Relaxed surfaces of Sc7B12PbBi (Pmm2)

Miller indices refer to the conventional cell with roughly a = 3.2 Å, b = 29.7 Å, c = 5.5 Å. A slab's termination, or an adsorbate's site, needn't be the most stable one. Unless it was free, the lattice is the bulk crystal's, which may come from another functional.

A (021) slab (96 B, 8 Bi, 8 Pb and 56 Sc atoms), relaxed in r2SCAN+rVV10 with the first 52 atoms held:
168
Lattice="3.1768 0 0 0 31.7019 0 0 0 35.4251" pbc="T T F"
B 0 20.277 14.695
B 1.588 27.834 14.829
Sc 1.588 22.274 14.932
B 0 3.665 14.974
Sc 0 29.796 15.08
Sc 1.588 5.617 15.23
Bi 1.588 16.006 15.225
B 0 24.224 15.187
B 1.588 0.056 15.332
B 0 7.606 15.468
B 1.588 24.544 16.046
Sc 1.588 19.031 16.135
B 0 0.374 16.192
B 1.588 7.923 16.329
Sc 0 26.509 16.297
Sc 1.588 2.339 16.442
B 0 20.918 16.408
Bi 1.588 12.474 16.531
B 1.588 28.47 16.549
Sc 0 9.784 16.618
B 0 4.302 16.693
B 1.588 21.238 17.267
B 0 28.788 17.408
Sc 0 23.23 17.509
B 1.588 4.618 17.554
Sc 1.588 30.75 17.66
Sc 0 6.568 17.809
B 1.588 25.179 17.765
B 0 1.01 17.91
Pb 0 16.734 17.902
B 1.588 8.553 18.055
B 0 25.496 18.625
Sc 0 20.013 18.698
B 1.588 1.328 18.77
B 0 8.886 18.908
Sc 1.588 27.459 18.877
Sc 0 3.289 19.022
Pb 0 13.664 19.038
B 1.588 21.883 18.987
B 0 29.424 19.127
Sc 1.588 10.77 19.191
B 1.588 5.254 19.272
B 0 22.185 19.852
B 1.588 29.742 19.987
B 0 5.573 20.132
Sc 1.588 24.181 20.09
Sc 0 0.002 20.238
B 0 26.132 20.345
Sc 1.588 7.525 20.388
Bi 1.588 17.914 20.383
B 1.588 1.964 20.49
B 0 9.514 20.626
Pb 0 12.356 6.868
Sc 0 2.882 7.603
B 1.588 21.619 7.837
B 1.588 4.597 8.016
Pb 0 9.486 8.033
B 0 29.184 7.966
Sc 0 16.532 8.078
B 0 21.76 8.253
B 1.588 29.339 8.388
Sc 1.588 23.872 8.574
B 0 5.027 8.673
Sc 0 31.402 8.747
Sc 1.588 6.903 8.837
B 1.588 17.928 8.948
B 1.588 1.558 9.095
B 0 25.548 9.127
Bi 1.588 14.038 9.223
B 0 18.272 9.672
Sc 1.588 20.249 9.791
B 1.588 25.924 9.782
B 0 1.838 9.902
Sc 0 27.859 9.947
B 0 22.331 10.05
Sc 1.588 3.766 10.211
B 1.588 29.934 10.182
B 0 5.776 10.349
Bi 1.588 10.488 10.84
B 1.588 22.623 10.884
B 0 30.215 11.026
Sc 1.588 16.992 11.095
B 1.588 6.081 11.195
Sc 0 24.574 11.241
Sc 1.588 0.47 11.32
B 0 18.963 11.307
Sc 0 7.926 11.46
B 1.588 26.614 11.457
B 0 2.435 11.607
B 1.588 19.302 12.149
Sc 0 21.29 12.339
B 0 26.919 12.289
B 1.588 2.736 12.451
Pb 0 14.628 12.481
Sc 1.588 28.865 12.501
B 1.588 23.25 12.625
Sc 0 4.703 12.68
B 0 30.825 12.758
B 1.588 6.693 12.902
B 0 23.566 13.485
Sc 0 18.088 13.575
B 1.588 31.13 13.616
Pb 0 11.624 13.651
Sc 1.588 25.555 13.726
B 0 7.009 13.754
B 1.588 19.971 13.841
Sc 0 1.391 13.891
Sc 1.588 8.906 14.019
B 0 27.531 13.983
B 1.588 3.361 14.135
B 1.588 26.442 21.187
B 0 2.273 21.327
Sc 1.588 20.9 21.305
Sc 0 28.408 21.416
B 1.588 9.843 21.479
Sc 1.588 4.251 21.578
B 0 22.805 21.587
B 1.588 30.366 21.678
Sc 0 11.751 21.768
B 0 6.215 21.854
Bi 1.588 14.542 21.912
B 1.588 23.105 22.448
B 0 30.668 22.529
B 1.588 6.522 22.713
Sc 0 25.112 22.652
Sc 1.588 0.93 22.779
B 1.588 27.085 22.869
B 0 2.897 23.013
Sc 0 8.498 22.984
B 1.588 10.473 23.182
Pb 0 18.706 23.407
B 0 27.405 23.713
B 1.588 3.197 23.857
B 0 10.817 24.024
Sc 0 21.874 23.95
Sc 1.588 29.349 23.971
Sc 0 5.171 24.149
B 1.588 23.768 24.143
B 0 31.266 24.23
Sc 1.588 12.78 24.326
B 1.588 7.134 24.443
Pb 0 15.719 24.978
B 0 24.091 24.985
Sc 1.588 26.115 25.121
B 1.588 31.562 25.075
Sc 0 1.852 25.247
B 0 7.411 25.291
B 0 28.057 25.43
Sc 1.588 9.504 25.539
B 1.588 3.783 25.566
B 0 11.456 25.691
Bi 1.588 20.07 26.106
B 1.588 28.348 26.228
B 0 4.057 26.375
B 1.588 11.784 26.409
Sc 1.588 23.034 26.51
Sc 0 30.303 26.568
Sc 1.588 5.928 26.722
B 0 24.881 26.667
B 1.588 0.557 26.762
B 0 7.996 27.081
B 1.588 25.323 27.319
B 0 0.974 27.428
Sc 0 13.135 27.391
B 1.588 8.149 27.5
Sc 0 27.051 27.722
Sc 1.588 2.698 27.851
Bi 1.588 15.786 27.879

A (111) slab (96 B, 8 Bi, 8 Pb and 56 Sc atoms), relaxed in r2SCAN+rVV10 with the first 64 atoms held:
168
Lattice="6.3508 0 0 1.5891 29.8599 0 0 0 25.7538" pbc="T T F"
B 3.182 28.03 10.838
B 6.357 28.03 10.838
Sc 6.355 10.386 11.047
Sc 3.184 10.417 11.052
B 4.766 20.941 11.102
B 1.595 20.951 11.105
B 1.592 1.661 11.161
B 4.767 1.661 11.161
B 1.593 24.452 11.428
B 4.769 24.45 11.428
B 1.592 5.155 11.484
B 4.768 5.153 11.484
B 1.593 8.671 11.81
B 4.766 8.664 11.808
B 1.593 27.945 11.751
B 4.768 27.945 11.751
Sc 3.184 19.188 11.864
Sc 6.355 19.22 11.864
B 3.179 1.576 12.074
B 6.355 1.576 12.074
Sc 3.181 22.632 12.181
Sc 6.355 22.635 12.18
B 3.179 5.071 12.397
B 6.355 5.07 12.397
Sc 3.18 26.112 12.502
Sc 6.356 26.116 12.503
B 3.177 8.581 12.721
B 6.356 8.571 12.722
Sc 3.181 29.606 12.826
Sc 6.355 29.606 12.825
B 1.593 20.765 12.929
B 4.766 20.774 12.928
Sc 1.591 3.24 13.149
Sc 4.766 3.237 13.148
Bi 6.297 12.762 13.076
Pb 3.134 13.007 13.105
B 1.592 24.282 13.254
B 4.768 24.284 13.254
Pb 3.134 16.266 13.407
Bi 6.297 16.512 13.422
Sc 1.592 6.72 13.471
Sc 4.766 6.717 13.47
B 1.592 27.776 13.577
B 4.767 27.776 13.577
Sc 4.765 10.133 13.786
Sc 1.595 10.164 13.791
B 3.177 20.688 13.841
B 6.356 20.697 13.844
B 3.178 1.407 13.9
B 6.354 1.407 13.9
B 3.179 4.9 14.223
B 6.354 4.902 14.223
B 3.179 24.197 14.167
B 6.355 24.199 14.167
B 3.177 8.41 14.547
B 6.355 8.418 14.549
B 3.179 27.692 14.49
B 6.355 27.692 14.49
Sc 1.595 18.935 14.603
Sc 4.765 18.966 14.603
B 1.59 1.323 14.813
B 4.766 1.323 14.813
Sc 1.592 22.379 14.92
Sc 4.766 22.382 14.919
Bi 3.173 12.295 6.251
Pb 6.364 13.247 6.585
Pb 6.385 16.538 7.085
Bi 3.126 17.374 7.168
Sc 1.59 3.725 7.756
Sc 4.769 3.725 7.755
B 1.585 21.117 7.87
B 4.76 21.117 7.868
Sc 1.591 7.189 8.11
Sc 4.768 7.187 8.109
Sc 1.606 10.542 8.221
Sc 4.744 10.542 8.22
B 1.591 24.733 8.165
B 4.768 24.734 8.165
B 6.347 21.048 8.336
B 3.173 21.089 8.344
B 1.593 28.244 8.481
B 4.768 28.243 8.481
B 3.18 2.183 8.609
B 6.355 2.181 8.608
B 3.18 24.683 8.652
B 6.355 24.687 8.651
B 3.179 5.444 8.833
B 6.355 5.431 8.832
B 3.181 28.22 8.965
B 6.356 28.22 8.964
B 3.178 8.879 9.137
B 6.353 8.852 9.111
Sc 1.591 19.184 9.129
Sc 4.73 19.189 9.124
Pb 3.164 13.181 9.277
B 1.592 1.952 9.362
B 4.767 1.953 9.362
Sc 1.589 22.812 9.485
Sc 4.768 22.81 9.483
Bi 6.333 12.924 9.631
B 1.591 5.346 9.685
B 4.768 5.345 9.685
Sc 1.593 26.352 9.834
Sc 4.768 26.351 9.836
B 1.593 8.819 9.999
B 4.766 8.82 9.997
Sc 3.18 0.123 10.07
Sc 6.355 0.122 10.072
Pb 3.085 16.35 10.078
Bi 6.259 16.725 10.206
B 3.177 20.951 10.204
B 6.353 20.965 10.196
Sc 3.18 3.554 10.498
Sc 6.355 3.55 10.498
B 3.18 24.52 10.536
B 6.355 24.52 10.538
Sc 6.355 6.987 10.746
Sc 3.179 6.989 10.751
B 1.591 4.806 15.119
B 4.766 4.807 15.117
Sc 1.592 25.853 15.217
Sc 4.768 25.854 15.218
B 1.591 8.388 15.44
B 4.765 8.389 15.443
Sc 1.592 29.293 15.478
Sc 4.768 29.292 15.48
B 6.357 20.557 15.649
B 3.179 20.561 15.65
Sc 3.178 2.867 15.905
Sc 6.354 2.868 15.906
Bi 4.736 12.728 15.964
Pb 1.574 12.9 16.019
B 3.179 24.044 15.962
B 6.355 24.043 15.962
Sc 3.178 6.554 16.182
Sc 6.355 6.555 16.185
B 3.179 27.493 16.292
B 6.355 27.494 16.293
Sc 3.182 10.12 16.416
Sc 6.344 10.129 16.398
Pb 1.638 16.205 16.362
B 1.593 20.508 16.53
B 4.771 20.51 16.521
B 1.59 1.033 16.615
B 4.766 1.033 16.614
B 1.592 23.965 16.836
B 4.767 23.962 16.836
Bi 4.77 16.434 16.931
B 1.591 4.643 17.004
B 4.766 4.644 17.002
B 1.592 27.398 17.143
B 4.767 27.398 17.144
B 1.59 8.315 17.313
B 4.766 8.324 17.309
B 3.178 0.802 17.367
B 6.354 0.801 17.368
Sc 3.211 18.891 17.386
Sc 6.336 18.873 17.37
B 3.178 4.616 17.477
B 6.354 4.616 17.477
Sc 3.177 22.2 17.538
Sc 6.358 22.199 17.539
B 3.177 8.279 17.778
B 6.354 8.285 17.774
Sc 3.179 25.62 17.856
Sc 6.355 25.62 17.857
Sc 3.18 29.109 18.215
Sc 6.355 29.109 18.215

A (151) slab (120 B, 10 Bi, 10 Pb and 70 Sc atoms), relaxed in r2SCAN+rVV10 with the first 76 atoms held:
210
Lattice="6.3508 0 0 1.5946 32.76 0 0 0 27.288" pbc="T T F"
Sc 3.186 31.604 11.42
Sc 6.361 31.604 11.42
B 1.598 29.628 11.516
B 4.773 29.628 11.516
B 1.595 8.35 11.777
B 4.766 8.359 11.779
Sc 3.181 6.355 11.864
Sc 6.355 6.353 11.862
B 1.594 21.705 11.891
B 4.773 21.712 11.897
B 1.592 4.39 11.965
B 4.768 4.388 11.964
Sc 3.182 19.827 12.033
Sc 6.362 19.798 12.022
B 3.184 29.243 12.348
B 6.36 29.243 12.348
Sc 1.597 27.264 12.443
Sc 4.772 27.268 12.445
Pb 6.312 16.528 12.499
B 3.184 25.29 12.54
B 6.359 25.288 12.539
Bi 3.125 16.754 12.596
B 3.179 4.005 12.797
B 6.355 4.004 12.796
Sc 1.591 2.029 12.893
Sc 4.766 2.025 12.891
B 0.003 0.05 12.988
B 3.178 0.05 12.988
Sc 3.184 9.493 13.317
Sc 6.355 9.466 13.302
B 1.593 7.595 13.448
B 4.766 7.588 13.443
B 1.596 24.903 13.371
B 4.771 24.904 13.372
Bi 1.536 12.182 13.512
Sc 3.182 22.941 13.473
Sc 6.359 22.937 13.473
Pb 4.723 12.402 13.621
B 1.593 20.936 13.556
B 4.772 20.928 13.554
B 3.184 32.425 13.82
B 6.36 32.425 13.82
Sc 1.597 30.449 13.916
Sc 4.772 30.449 13.916
B 3.184 28.473 14.013
B 6.36 28.473 14.013
B 3.177 7.204 14.276
B 6.356 7.195 14.274
Sc 1.592 5.2 14.36
Sc 4.766 5.198 14.359
B 6.355 20.55 14.387
B 3.184 20.558 14.393
B 3.179 3.233 14.461
B 6.354 3.235 14.461
Sc 4.773 18.643 14.519
Sc 1.593 18.673 14.53
B 1.595 28.088 14.845
B 4.771 28.088 14.845
Sc 3.183 26.113 14.941
Sc 6.359 26.109 14.94
Pb 4.723 15.373 14.996
B 1.595 24.135 15.037
B 4.77 24.133 15.036
Bi 1.536 15.599 15.093
B 4.765 2.849 15.293
B 1.59 2.85 15.294
Sc 3.177 0.87 15.388
Sc 6.353 0.874 15.39
B 3.184 31.655 15.485
B 6.36 31.655 15.485
Sc 1.595 8.339 15.814
Sc 4.765 8.311 15.798
B 3.177 6.433 15.94
B 6.355 6.44 15.945
B 3.182 23.749 15.868
B 6.358 23.748 15.868
Pb 3.223 19.246 6.685
Bi 6.411 19.983 6.912
Bi 4.6 13.966 7.3
Sc 1.598 29.481 7.521
Sc 4.774 29.481 7.521
Sc 1.592 4.265 7.825
Sc 4.768 4.265 7.826
Sc 3.224 11.275 7.785
B 3.186 27.711 7.806
B 6.361 27.71 7.806
B 3.184 6.041 7.991
B 6.351 6.039 7.989
Sc 6.334 11.489 8.037
Pb 0.986 15.265 7.993
B 3.179 2.39 8.247
B 6.355 2.392 8.246
Sc 3.187 25.234 8.448
B 1.598 27.244 8.447
B 4.774 27.244 8.447
Sc 6.364 25.236 8.452
B 1.586 9.923 8.654
B 4.782 9.924 8.699
B 1.592 1.962 8.841
B 4.767 1.964 8.842
B 1.602 23.434 8.827
B 4.777 23.435 8.828
Sc 1.598 32.736 8.912
Sc 4.774 32.736 8.912
B 3.186 30.734 9.086
B 6.361 30.734 9.086
Sc 1.591 7.505 9.24
Sc 4.772 7.514 9.243
B 3.182 9.494 9.342
Pb 6.48 18.061 9.341
B 6.362 9.529 9.377
Sc 1.598 21.054 9.393
Sc 4.804 21.062 9.385
B 3.19 22.947 9.429
B 6.366 22.968 9.437
B 3.181 5.483 9.545
B 6.356 5.481 9.545
Bi 3.315 18.265 9.537
B 1.598 30.394 9.865
B 4.773 30.394 9.865
Bi 2.91 13.497 9.978
Sc 3.185 28.411 10.037
Sc 6.361 28.413 10.037
B 1.599 26.416 10.079
B 4.773 26.417 10.079
B 1.592 5.139 10.347
B 4.768 5.141 10.35
B 1.592 1.147 10.509
B 4.767 1.147 10.508
Sc 3.179 3.167 10.465
Sc 6.355 3.164 10.465
Sc 1.602 10.715 10.832
Pb 6.084 13.728 10.775
Sc 4.747 10.724 10.873
B 6.361 26.049 10.895
B 3.186 26.052 10.895
B 3.177 8.74 10.956
B 6.359 8.736 10.963
Sc 1.6 24.112 11.048
Sc 4.772 24.113 11.049
B 3.188 22.078 11.07
B 6.362 22.057 11.068
B 3.179 0.786 11.33
B 6.354 0.786 11.33
Sc 4.77 21.745 15.893
Sc 1.593 21.751 15.895
B 3.181 19.77 16.032
B 6.355 19.773 16.039
Bi 6.286 11.022 16.137
Sc 3.183 29.293 16.342
Sc 6.359 29.294 16.342
B 1.596 31.32 16.296
B 4.772 31.32 16.296
Pb 3.106 11.34 16.548
B 1.595 27.32 16.53
B 4.771 27.319 16.53
B 1.592 6.039 16.743
B 4.767 6.039 16.744
Sc 3.178 4.035 16.784
Sc 6.355 4.033 16.785
B 1.591 2.078 16.904
B 4.766 2.079 16.903
B 1.589 19.414 16.861
B 4.771 19.402 16.858
Sc 6.348 17.436 17.041
Sc 3.181 17.483 17
B 3.183 26.974 17.34
B 6.358 26.974 17.34
Sc 1.594 24.869 17.446
Sc 4.77 24.867 17.447
B 3.181 22.906 17.482
B 6.357 22.907 17.481
B 3.178 1.735 17.709
B 6.353 1.734 17.71
B 1.596 30.522 17.912
B 4.772 30.521 17.913
Sc 3.185 32.49 17.992
Sc 6.36 32.49 17.99
Pb 3.13 14.37 18.053
B 1.595 22.461 18.102
B 4.766 22.46 18.099
B 1.593 5.182 18.398
B 4.768 5.181 18.397
Sc 3.182 7.051 18.367
Sc 6.359 7.051 18.366
B 1.586 18.683 18.474
B 4.767 18.692 18.485
Sc 3.179 20.679 18.498
Sc 6.355 20.695 18.493
B 3.184 30.084 18.537
B 6.359 30.083 18.537
Bi 6.3 14.543 18.698
Bi 4.794 9.638 18.871
Pb 1.613 9.708 18.907
B 3.18 4.747 19.01
B 6.354 4.748 19.009
Sc 1.596 28.386 18.96
Sc 4.772 28.386 18.96
B 3.183 26.256 19.091
B 6.358 26.256 19.091
B 3.176 18.274 19.199
B 6.353 18.344 19.198
B 3.18 1.164 19.259
B 6.352 1.166 19.261
Sc 1.591 2.917 19.446
Sc 4.767 2.916 19.448
B 1.595 26.078 19.495
B 4.771 26.078 19.495
Sc 1.548 16.826 19.923
Sc 4.801 16.848 19.952

A (102) slab (120 B, 10 Bi, 10 Pb and 70 Sc atoms), relaxed in r2SCAN+rVV10 with the first 84 atoms held:
210
Lattice="8.4029 0 0 0 29.733 0 0 0 24.9518" pbc="T T F"
B 6.606 1.753 10.569
B 6.606 5.26 10.569
B 6.604 8.786 10.567
B 6.604 20.947 10.567
B 6.606 24.473 10.569
B 6.606 27.98 10.569
B 4.805 1.753 10.915
B 4.805 5.263 10.915
B 4.803 8.787 10.913
Pb 4.771 13.23 10.876
Pb 4.771 16.503 10.876
B 4.803 20.946 10.913
B 4.805 24.47 10.915
B 4.805 27.98 10.915
Sc 3.004 0 11.262
Sc 3.004 3.509 11.262
Sc 3.004 7.004 11.262
Sc 3.007 10.462 11.265
Sc 3.007 19.271 11.265
Sc 3.004 22.729 11.262
Sc 3.004 26.224 11.262
B 1.204 1.753 11.609
B 1.203 5.262 11.608
B 1.204 8.794 11.609
B 1.204 20.939 11.609
B 1.203 24.471 11.608
B 1.204 27.98 11.609
Bi 7.762 12.984 11.905
Bi 7.762 16.749 11.905
B 7.805 1.753 11.955
B 7.805 5.261 11.955
B 7.807 8.777 11.956
B 7.807 20.956 11.956
B 7.805 24.472 11.955
B 7.805 27.98 11.955
Sc 6.004 0 12.301
Sc 6.004 3.505 12.301
Sc 6.004 7.001 12.301
Sc 6.004 10.431 12.3
Sc 6.004 19.302 12.3
Sc 6.004 22.732 12.301
Sc 6.004 26.228 12.301
B 4.204 1.753 12.648
B 4.204 5.26 12.648
B 4.202 8.786 12.646
B 4.202 20.947 12.646
B 4.204 24.473 12.648
B 4.204 27.98 12.648
B 2.403 1.753 12.994
B 2.403 5.263 12.994
B 2.401 8.787 12.992
Pb 2.369 13.23 12.955
Pb 2.369 16.503 12.955
B 2.401 20.946 12.992
B 2.403 24.47 12.994
B 2.403 27.98 12.994
Sc 0.602 0 13.341
Sc 0.602 3.509 13.341
Sc 0.602 7.004 13.341
Sc 0.605 10.462 13.344
Sc 0.605 19.271 13.344
Sc 0.602 22.729 13.341
Sc 0.602 26.224 13.341
B 7.204 1.753 13.688
B 7.204 5.262 13.687
B 7.205 8.794 13.688
B 7.205 20.939 13.688
B 7.204 24.471 13.687
B 7.204 27.98 13.688
B 5.403 1.753 14.034
B 5.403 5.261 14.034
B 5.405 8.777 14.035
Bi 5.36 12.984 13.984
Bi 5.36 16.749 13.984
B 5.405 20.956 14.035
B 5.403 24.472 14.034
B 5.403 27.98 14.034
Sc 3.602 0 14.38
Sc 3.602 3.505 14.38
Sc 3.602 7.001 14.38
Sc 3.602 10.431 14.379
Sc 3.602 19.302 14.379
Sc 3.602 22.732 14.38
Sc 3.602 26.228 14.38
Bi 4.073 12.765 7.298
Bi 4.073 16.968 7.298
B 5.896 1.755 7.835
B 5.901 5.256 7.838
B 5.901 24.477 7.838
B 5.896 27.978 7.835
B 5.905 8.813 7.851
Sc 2.399 10.175 7.875
Sc 2.399 19.558 7.875
B 5.905 20.92 7.851
Sc 2.425 0 8.03
B 4.305 1.754 7.982
Sc 2.415 3.502 8.033
B 4.312 5.262 7.983
Sc 2.403 6.943 8.038
B 4.323 8.77 7.974
B 4.323 20.963 7.974
Sc 2.403 22.79 8.038
B 4.312 24.471 7.983
Sc 2.415 26.231 8.033
B 4.305 27.979 7.982
B 0.62 8.759 8.62
Pb 7.056 13.297 8.576
Pb 7.056 16.436 8.576
B 0.62 20.974 8.62
B 0.607 1.75 8.661
B 0.614 5.25 8.653
B 0.614 24.483 8.653
B 0.607 27.982 8.661
B 7.276 1.753 8.764
B 7.28 5.255 8.766
B 7.276 8.835 8.767
B 7.276 20.898 8.767
B 7.28 24.478 8.766
B 7.276 27.98 8.764
Sc 5.41 0 9.245
Sc 5.422 7.023 9.239
Sc 5.364 10.616 9.153
Sc 5.364 19.117 9.153
Sc 5.422 22.71 9.239
Sc 5.408 3.505 9.251
Sc 5.408 26.228 9.251
Bi 1.878 12.856 9.364
Bi 1.878 16.877 9.364
B 3.588 1.754 9.555
B 3.592 5.263 9.558
B 3.598 8.792 9.557
B 3.598 20.941 9.557
B 3.592 24.47 9.558
B 3.588 27.979 9.555
B 1.799 1.754 9.876
B 1.796 5.265 9.886
B 1.799 8.759 9.878
B 1.799 20.974 9.878
B 1.796 24.468 9.886
B 1.799 27.979 9.876
Sc 8.399 0 10.214
Sc 8.399 3.504 10.215
Sc 8.395 7.02 10.205
Sc 0.042 10.464 10.165
Sc 0.042 19.269 10.165
Sc 8.395 22.713 10.205
Sc 8.399 26.229 10.215
B 1.812 1.749 14.748
B 1.812 5.251 14.746
B 1.812 8.75 14.743
B 1.812 20.983 14.743
B 1.812 24.482 14.746
B 1.812 27.984 14.748
B 0.041 1.75 15.075
B 0.038 5.254 15.07
B 0.015 8.753 15.053
B 0.015 20.98 15.053
B 0.038 24.479 15.07
B 0.041 27.983 15.075
Sc 6.594 0 15.335
Sc 6.596 3.498 15.334
Sc 6.596 26.235 15.334
Sc 6.604 7.01 15.356
Sc 6.637 10.49 15.431
Pb 0.307 13.067 15.355
Pb 0.307 16.666 15.355
Sc 6.637 19.243 15.431
Sc 6.604 22.723 15.356
B 4.79 1.749 15.732
B 4.792 5.251 15.724
B 4.804 8.754 15.711
B 4.804 20.979 15.711
B 4.792 24.482 15.724
B 4.79 27.983 15.732
B 3.03 1.748 16.076
B 3.036 5.242 16.075
B 3.061 8.726 16.058
B 3.061 21.007 16.058
B 3.036 24.491 16.075
B 3.03 27.985 16.076
Sc 1.186 0 16.512
Sc 1.189 3.499 16.512
Sc 1.17 6.961 16.528
Sc 1.17 22.772 16.528
Sc 1.189 26.234 16.512
B 7.645 1.748 16.595
B 7.649 5.235 16.595
B 7.649 24.498 16.595
B 7.645 27.984 16.595
B 7.703 8.733 16.654
Sc 1.204 10.168 16.68
Sc 1.204 19.565 16.68
B 7.703 21 16.654
B 6.057 1.749 16.934
B 6.06 5.232 16.932
B 6.06 24.501 16.932
B 6.057 27.983 16.934
B 6.061 8.743 16.984
B 6.061 20.99 16.984
Bi 2.828 12.663 17.073
Bi 2.828 17.07 17.073
Pb 5.863 13.252 17.158
Pb 5.863 16.481 17.158
Sc 4.355 0 17.438
Sc 4.358 3.496 17.441
Sc 4.358 26.237 17.441
Sc 4.392 6.951 17.46
Sc 4.392 22.782 17.46
Sc 4.32 10.164 17.615
Sc 4.32 19.569 17.615

A (111) slab (96 B, 8 Bi, 8 Pb and 56 Sc atoms), relaxed in r2SCAN+rVV10 with the first 66 atoms held:
168
Lattice="6.3508 0 0 1.5891 29.8599 0 0 0 25.7531" pbc="T T F"
Sc 3.181 6.974 10.835
Sc 6.355 6.971 10.834
Pb 4.723 16.52 10.77
Bi 1.536 16.765 10.786
B 3.182 28.03 10.941
B 6.357 28.03 10.941
Sc 6.355 10.386 11.15
Sc 3.184 10.417 11.155
B 4.766 20.941 11.205
B 1.595 20.951 11.208
B 1.592 1.661 11.264
B 4.767 1.661 11.264
B 1.593 24.452 11.53
B 4.769 24.45 11.531
B 1.592 5.155 11.587
B 4.768 5.153 11.587
B 1.593 8.671 11.913
B 4.766 8.664 11.911
B 1.593 27.945 11.854
B 4.768 27.945 11.854
Sc 3.184 19.188 11.967
Sc 6.355 19.22 11.967
B 3.179 1.576 12.177
B 6.355 1.576 12.177
Sc 3.181 22.632 12.283
Sc 6.355 22.635 12.283
B 3.179 5.071 12.5
B 6.355 5.07 12.5
Sc 3.18 26.112 12.605
Sc 6.356 26.116 12.605
B 3.177 8.581 12.824
B 6.356 8.571 12.825
Sc 3.181 29.606 12.929
Sc 6.355 29.606 12.928
B 1.593 20.765 13.032
B 4.766 20.774 13.031
Bi 6.297 12.762 13.178
Pb 3.134 13.007 13.208
Sc 1.591 3.24 13.252
Sc 4.766 3.237 13.251
B 1.592 24.282 13.356
B 4.768 24.284 13.357
Pb 3.134 16.266 13.51
Bi 6.297 16.512 13.525
Sc 1.592 6.72 13.574
Sc 4.766 6.717 13.573
B 1.592 27.776 13.68
B 4.767 27.776 13.68
Sc 4.765 10.133 13.889
Sc 1.595 10.164 13.894
B 3.177 20.688 13.944
B 6.356 20.697 13.947
B 3.178 1.407 14.003
B 6.354 1.407 14.003
B 3.179 4.9 14.326
B 6.354 4.902 14.326
B 3.179 24.197 14.27
B 6.355 24.199 14.27
B 3.177 8.41 14.65
B 3.179 27.692 14.593
B 6.355 27.692 14.593
B 6.355 8.418 14.652
Sc 1.595 18.935 14.706
Sc 4.765 18.966 14.706
B 1.59 1.323 14.916
B 4.766 1.323 14.916
Bi 3.16 12.092 6.196
Pb 6.335 13.067 6.574
Sc 1.592 0.244 7.538
Sc 4.767 0.244 7.538
Bi 3.038 16.977 7.718
Pb 6.247 16.137 7.804
Sc 1.591 3.735 7.896
Sc 4.769 3.735 7.895
B 1.587 21.187 7.95
B 4.762 21.159 7.965
Sc 1.591 7.173 8.214
Sc 4.768 7.174 8.212
Sc 1.611 10.507 8.294
Sc 4.739 10.522 8.304
B 1.592 24.731 8.276
B 4.768 24.733 8.277
B 3.176 21.112 8.436
B 6.351 21.083 8.42
B 1.593 28.554 8.387
B 4.769 28.554 8.386
B 3.18 1.955 8.609
B 6.355 1.957 8.609
B 3.18 24.713 8.757
B 6.355 24.715 8.755
B 3.18 5.397 8.915
B 6.355 5.385 8.915
Pb 3.168 13.471 9.044
B 3.181 28.322 9.14
B 6.357 28.322 9.14
B 6.354 8.838 9.211
B 3.178 8.872 9.24
Sc 4.733 19.213 9.223
Sc 1.608 19.268 9.213
B 1.592 1.861 9.461
B 4.767 1.861 9.461
Sc 1.591 22.821 9.597
Sc 4.768 22.818 9.593
Bi 6.354 12.906 9.688
B 1.592 5.314 9.789
B 4.768 5.315 9.789
Sc 1.593 26.486 9.845
Sc 4.769 26.486 9.847
B 1.593 8.803 10.101
B 4.765 8.806 10.099
Sc 0.004 0.06 10.275
Sc 3.18 0.061 10.274
B 3.181 20.946 10.305
B 6.351 20.948 10.294
Sc 3.18 3.504 10.535
Sc 6.355 3.499 10.535
B 3.181 24.553 10.638
B 6.356 24.551 10.638
Sc 1.593 22.379 15.001
Sc 4.767 22.385 14.999
B 1.591 4.843 15.22
B 4.766 4.843 15.219
Sc 1.592 25.807 15.254
Sc 4.767 25.808 15.255
B 1.59 8.395 15.542
B 4.765 8.397 15.545
B 3.178 20.561 15.748
B 6.357 20.553 15.746
Sc 1.592 29.234 15.682
Sc 4.767 29.234 15.683
Sc 3.178 3.004 15.916
Sc 6.354 3.006 15.916
Bi 4.719 12.75 16.05
Pb 1.563 12.924 16.116
B 3.179 24.022 16.065
B 6.355 24.022 16.065
Sc 3.177 6.568 16.29
Sc 6.355 6.569 16.292
B 3.18 27.406 16.39
B 6.355 27.405 16.39
Sc 3.178 10.137 16.507
Sc 6.342 10.147 16.49
Pb 1.629 16.229 16.541
B 1.593 20.504 16.623
B 4.769 20.506 16.615
B 1.59 1.136 16.789
B 4.766 1.135 16.788
B 1.592 23.924 16.918
B 4.767 23.922 16.919
B 1.591 4.676 17.104
B 4.766 4.678 17.102
Bi 4.782 16.44 17.053
B 1.592 27.177 17.144
B 4.767 27.177 17.144
B 3.178 1.114 17.272
B 6.354 1.114 17.272
B 1.589 8.334 17.417
B 4.764 8.344 17.413
Sc 3.204 18.899 17.488
Sc 6.338 18.896 17.49
B 3.178 4.621 17.584
B 6.354 4.621 17.584
Sc 3.178 22.198 17.642
Sc 6.358 22.198 17.642
B 3.176 8.306 17.881
B 6.353 8.312 17.877
Sc 3.179 25.639 17.997
Sc 6.355 25.638 17.996
